Relaxed surfaces of Sc3AgN (Imma)

Miller indices refer to the conventional cell with roughly a = 6.2 Å, b = 8.8 Å, c = 6.2 Å. A slab's termination, or an adsorbate's site, needn't be the most stable one. Unless it was free, the lattice is the bulk crystal's, which may come from another functional.

A (101) slab (6 Ag, 6 N and 18 Sc atoms), relaxed in r2SCAN with the first 10 atoms held:
30
Lattice="6.2218 0 0 -0.0855 6.2212 0 0 0 26.2916" pbc="T T F"
Ag 3.105 0.005 11.923
Sc 0.222 0.205 11.901
Sc 2.866 2.886 11.901
Ag -0.017 3.085 11.88
Sc 4.832 4.44 13.82
Sc 4.453 1.321 14.116
N 3.088 3.091 14.116
Sc 1.723 4.861 14.116
N -0.065 6.201 14.116
Sc 1.345 1.742 14.412
Sc 3.188 3.248 7.56
Sc 6.001 6.1 7.56
Ag -0.025 3.094 7.673
Ag 3.082 6.166 7.686
Sc 1.724 1.368 9.486
N 3.076 3.12 9.649
N 6.127 6.213 9.649
Sc 4.828 1.741 9.735
Sc 1.308 4.48 9.735
Sc 4.423 4.843 9.994
Sc 3.281 3.254 16.308
Sc 5.996 6.006 16.308
Ag -0.021 3.089 16.402
Ag 3.049 6.198 16.387
Sc 1.708 1.384 18.342
Sc 4.824 1.664 18.486
N 3.113 3.096 18.488
Sc 1.385 4.486 18.486
N -0.071 6.177 18.488
Sc 4.493 4.773 18.736

A (010) slab (6 Ag, 6 N and 18 Sc atoms), relaxed in r2SCAN with the first 10 atoms held:
30
Lattice="6.2444 0 0 0 6.2843 0 0 0 26.1246" pbc="T T F"
Sc 1.561 1.571 11.819
Sc 1.561 4.713 11.819
N 0 0 12.121
N 3.122 3.142 12.121
Sc 4.683 1.571 12.423
Sc 4.683 4.713 12.423
Sc 0.417 0 14.305
Ag 3.153 0 14.305
Sc 2.705 3.142 14.305
Ag 6.214 3.142 14.305
Sc 4.683 1.571 7.592
Sc 4.683 4.713 7.592
N 6.208 0 7.785
N 3.158 3.142 7.785
Sc 1.561 1.571 7.99
Sc 1.561 4.713 7.99
Ag 3.09 0 9.858
Ag 0.032 3.142 9.858
Sc 5.884 0 9.956
Sc 3.483 3.142 9.956
Sc 4.683 1.571 16.208
Sc 4.683 4.713 16.208
N 6.237 0 16.535
N 3.13 3.142 16.535
Sc 1.561 1.571 16.684
Sc 1.561 4.713 16.684
Ag 3.17 0 18.427
Ag 6.197 3.142 18.427
Sc 6.012 0 18.616
Sc 3.354 3.142 18.616

A (112) slab (8 Ag, 8 N and 24 Sc atoms), relaxed in r2SCAN with the first 15 atoms held:
40
Lattice="6.2218 0 0 -2.9626 10.3476 0 0 0 25.4342" pbc="T T F"
N 0.106 7.536 10.753
Sc -1.638 8.882 11.063
Sc 3.376 3.574 11.326
Ag 0.037 3.764 11.392
Sc 1.47 9.136 11.51
N 0 0 12.084
Sc 1.789 1.211 12.658
Ag 3.222 6.584 12.776
Sc -0.116 6.774 12.842
Sc 4.897 1.466 13.106
N 3.154 2.811 13.416
Sc 1.41 4.157 13.726
Sc 3.461 9.196 13.99
Ag 0.123 9.386 14.055
Sc 4.519 4.411 14.173
Ag -0.032 5.677 7.602
Sc 3.028 5.866 7.628
Sc 1.244 0.594 7.748
N -0.011 1.995 8.279
Sc 4.457 3.121 8.325
Sc 0.381 8.304 8.773
Ag 3.296 8.411 8.775
Sc 1.346 3.502 8.899
N 3.155 4.728 9.381
Ag 2.964 0.946 9.973
Sc -1.267 5.894 10.054
Sc -0.319 1.156 10.223
Sc 1.851 6.176 10.481
N 0.119 5.601 14.806
Sc 1.96 6.817 15.322
Sc 2.815 1.969 15.44
Ag -0.109 1.86 15.556
Sc -1.23 7.123 15.789
N 3.314 8.467 16.043
Sc 1.486 9.663 16.377
Sc 0.344 4.451 16.572
Ag 3.414 4.533 16.678
Sc -1.665 10.085 16.864
N 3.13 0.739 17.215
Sc 4.436 2.002 17.918
